Relaxed crystal structures

CoOsAs4 (P2/m), relaxed in r2SCAN:
{"group": "P2/m", "cell": {"a": 5.259, "b": 3.059, "c": 6.05, "beta": 90.16}, "sites": [["Co", "1a", 0, 0, 0], ["Os", "1h", 0.5, 0.5, 0.5], ["As", "2m", 0.1688, 0, 0.6418], ["As", "2n", 0.3126, 0.5, 0.1267]]}

FeCoAs4 (C2/m), no spin, relaxed in r2SCAN:
{"group": "C2/m", "cell": {"a": 10.319, "b": 5.959, "c": 5.913, "beta": 90.02}, "sites": [["Co", "4g", 0, 0.2278, 0], ["Fe", "4i", 0.2548, 0, 0.4982], ["As", "8j", 0.0905, 0.2439, 0.637], ["As", "4i", 0.1648, 0, 0.1347], ["As", "4i", 0.151, 0.5, 0.1343]]}

FeCoSb4 (C2/m), relaxed in PBE:
{"group": "C2/m", "cell": {"a": 11.38, "b": 6.674, "c": 6.476, "beta": 90.16}, "sites": [["Co", "4g", 0, 0.2278, 0], ["Fe", "4i", 0.2549, 0, 0.5009], ["Sb", "8j", 0.0986, 0.2444, 0.6455], ["Sb", "4i", 0.1582, 0, 0.1452], ["Sb", "4i", 0.1427, 0.5, 0.1422]]}

CoRuSb4 (C2/m), relaxed in r2SCAN:
{"group": "C2/m", "cell": {"a": 11.556, "b": 6.584, "c": 6.553, "beta": 90.15}, "sites": [["Co", "4g", 0, 0.2255, 0], ["Ru", "4i", 0.2554, 0, 0.4985], ["Sb", "8j", 0.0912, 0.2435, 0.6484], ["Sb", "4i", 0.1583, 0, 0.1352], ["Sb", "4i", 0.142, 0.5, 0.1343]]}

CoRuSb4 (C2/m), relaxed in r2SCAN:
{"group": "C2/m", "cell": {"a": 11.594, "b": 6.56, "c": 8.761, "beta": 131.56}, "sites": [["Co", "4g", 0, 0.232, 0], ["Ru", "2c", 0, 0, 0.5], ["Ru", "2d", 0, 0.5, 0.5], ["Sb", "8j", 0.4152, 0.2517, 0.6481], ["Sb", "4i", 0.2229, 0, 0.1354], ["Sb", "4i", 0.2134, 0.5, 0.1344]]}

CoRuAs4 (C2/m), relaxed in r2SCAN:
{"group": "C2/m", "cell": {"a": 10.514, "b": 6.086, "c": 8.011, "beta": 131.09}, "sites": [["Co", "4g", 0, 0.2296, 0], ["Ru", "2c", 0, 0, 0.5], ["Ru", "2d", 0, 0.5, 0.5], ["As", "8j", 0.4053, 0.2521, 0.6412], ["As", "4i", 0.2244, 0, 0.1267], ["As", "4i", 0.2142, 0.5, 0.1263]]}

CoOsSb4 (C2/m), relaxed in r2SCAN:
{"group": "C2/m", "cell": {"a": 11.575, "b": 6.594, "c": 8.767, "beta": 131.5}, "sites": [["Co", "4g", 0, 0.2328, 0], ["Os", "2c", 0, 0, 0.5], ["Os", "2d", 0, 0.5, 0.5], ["Sb", "8j", 0.415, 0.2516, 0.6487], ["Sb", "4i", 0.2223, 0, 0.1348], ["Sb", "4i", 0.2135, 0.5, 0.1341]]}

CoOsAs4 (C2/m), relaxed in r2SCAN:
{"group": "C2/m", "cell": {"a": 10.491, "b": 6.136, "c": 8.016, "beta": 131.03}, "sites": [["Co", "4g", 0, 0.2299, 0], ["Os", "2c", 0, 0, 0.5], ["Os", "2d", 0, 0.5, 0.5], ["As", "8j", 0.4054, 0.252, 0.6419], ["As", "4i", 0.2239, 0, 0.1263], ["As", "4i", 0.214, 0.5, 0.126]]}

ZrCo3B2 (P6/mmm), no spin, relaxed in r2SCAN:
{"group": "P6/mmm", "cell": {"a": 4.834, "c": 3.008}, "sites": [["Zr", "1a", 0, 0, 0], ["Co", "3g", 0.5, 0, 0.5], ["B", "2c", "1/3", "2/3", 0]]}

CoRuSb3As (C2/m), relaxed in r2SCAN:
{"group": "C2/m", "cell": {"a": 11.276, "b": 6.485, "c": 8.664, "beta": 132.06}, "sites": [["Co", "4g", 0, 0.2122, 0], ["Ru", "2c", 0, 0, 0.5], ["Ru", "2d", 0, 0.5, 0.5], ["Sb", "8j", 0.4167, 0.253, 0.6515], ["As", "4i", 0.2232, 0, 0.1392], ["Sb", "4i", 0.2102, 0.5, 0.1219]]}
